Relaxed structures: InP/In0.5625Al0.4375As0.5P0.5 on InP(110)

Each layer is strained to the substrate's lattice, and an alloy is one quasirandom cell.

Bulk In0.5625Al0.4375As0.5P0.5, strained in its (110) plane (7 Al, 8 As, 9 In and 8 P atoms), relaxed in r2SCAN+rVV10:
32
Lattice="8.3226 0 0 0 11.77 0 0 0 8.1106" pbc="T T T"
P 2.1 4.339 0.893
In 0.034 5.876 0.925
As 6.22 10.193 0.904
In 4.082 11.699 0.93
P 6.229 4.451 0.993
In 4.127 5.925 0.976
P 2.113 10.078 1.004
In 0.085 11.655 0.976
In 6.227 2.954 3.043
As 0.117 7.432 3.032
Al 2.143 8.826 3.043
As 0.017 1.392 3.128
As 4.15 1.363 3.12
In 2.104 2.996 3.086
P 4.025 7.344 3.138
In 6.17 8.79 3.108
As 6.127 4.593 5.081
In 0.084 5.92 5.147
Al 4.076 5.982 5.107
As 2.094 10.281 5.087
Al 0.036 11.721 5.107
P 2.205 4.469 5.196
As 6.228 10.4 5.203
Al 4.122 11.759 5.15
As 0.127 1.51 7.004
P 4.034 1.479 7.008
P 4.141 7.46 6.999
Al 6.223 8.761 7.048
In 6.181 2.906 7.085
Al 2.152 2.962 7.054
P 0.008 7.546 7.095
Al 2.092 8.795 7.099

A superlattice of the two layers (14 Al, 16 As, 50 In and 48 P atoms), relaxed in r2SCAN:
128
Lattice="8.3226 0 0 0 11.77 0 0 0 32.8664" pbc="T T T"
P 2.091 4.359 0.908
P 2.092 10.197 0.947
P 6.239 4.431 1.039
In 0.019 5.888 0.999
In 4.148 5.9 0.957
P 6.226 10.227 0.956
In 0.015 11.695 0.993
In 4.141 11.721 0.985
In 2.08 2.908 3.027
P 0 1.42 3.063
P 4.163 1.43 3.061
In 6.245 2.911 3.084
P 0.005 7.314 3.107
P 4.158 7.313 3.079
In 2.082 8.785 3.076
In 6.241 8.787 3.068
P 2.08 4.36 5.13
P 6.242 10.263 5.145
P 6.243 4.366 5.174
In 0.002 5.837 5.172
In 4.16 5.835 5.155
P 2.082 10.266 5.151
In 0.001 11.738 5.158
In 4.162 11.738 5.15
P 0.001 1.431 7.244
P 4.161 1.431 7.236
In 2.082 2.903 7.225
P 0.002 7.319 7.239
P 4.16 7.313 7.234
In 2.083 8.791 7.235
In 6.241 8.786 7.223
In 6.241 2.9 7.253
P 2.082 4.374 9.31
P 6.242 4.379 9.328
In 0.002 5.848 9.316
In 4.16 5.851 9.324
P 2.082 10.253 9.327
P 6.241 10.259 9.302
In 0.002 11.727 9.322
In 4.16 11.728 9.315
P 0 1.429 11.403
P 4.162 1.429 11.396
In 2.082 2.898 11.392
In 6.242 2.9 11.402
P 0 7.324 11.39
P 4.162 7.317 11.413
In 2.082 8.793 11.422
In 6.241 8.794 11.384
P 2.08 4.367 13.475
P 6.244 4.363 13.487
In 0.003 5.834 13.452
In 4.16 5.832 13.49
P 2.081 10.267 13.512
P 6.242 10.271 13.46
In 0.002 11.744 13.497
In 4.16 11.74 13.486
P 0.012 7.309 15.517
In 6.242 8.749 15.498
P 0.011 1.439 15.59
P 4.15 1.452 15.563
In 2.079 2.928 15.578
In 6.242 2.915 15.588
P 4.152 7.305 15.572
In 2.083 8.787 15.592
P 6.229 4.434 17.638
In 0.013 5.875 17.614
As 6.234 10.258 17.626
In 4.103 11.746 17.629
P 2.086 4.397 17.674
In 4.139 5.912 17.708
P 2.101 10.182 17.744
In 0.068 11.728 17.667
In 6.224 2.984 19.722
As 0.11 7.476 19.691
Al 2.14 8.873 19.736
As 0.017 1.441 19.831
As 4.149 1.401 19.824
In 2.105 3.027 19.825
P 4.027 7.389 19.829
In 6.169 8.83 19.807
Al 4.12 0.021 21.847
As 6.124 4.638 21.752
In 0.08 5.964 21.817
Al 4.075 6.032 21.802
As 2.092 10.315 21.783
Al 0.035 11.753 21.797
P 2.206 4.522 21.912
As 6.227 10.437 21.904
As 0.128 1.55 23.688
P 4.032 1.519 23.7
P 4.143 7.503 23.694
Al 6.226 8.799 23.748
In 6.182 2.945 23.756
Al 2.152 3.004 23.756
P 0.009 7.582 23.78
Al 2.09 8.832 23.791
P 2.098 4.38 25.701
In 0.03 5.916 25.728
As 6.221 10.228 25.718
In 4.085 11.738 25.734
P 6.228 4.486 25.782
In 4.129 5.959 25.773
P 2.11 10.122 25.796
In 0.081 11.697 25.772
In 6.228 2.999 27.841
As 0.117 7.466 27.843
Al 2.142 8.862 27.825
As 0.017 1.434 27.923
As 4.152 1.404 27.923
In 2.105 3.036 27.889
P 4.025 7.384 27.928
In 6.172 8.826 27.925
Al 4.122 0.02 29.946
As 6.125 4.644 29.878
Al 4.077 6.037 29.902
As 2.093 10.314 29.857
Al 0.036 11.751 29.892
P 2.209 4.516 29.997
In 0.081 5.968 29.973
As 6.229 10.434 30.021
As 0.12 1.545 31.777
P 4.042 1.502 31.806
Al 2.154 2.987 31.837
P 4.15 7.513 31.795
In 6.183 2.93 31.856
P 0.003 7.591 31.939
Al 2.09 8.839 31.871
Al 6.226 8.838 31.907
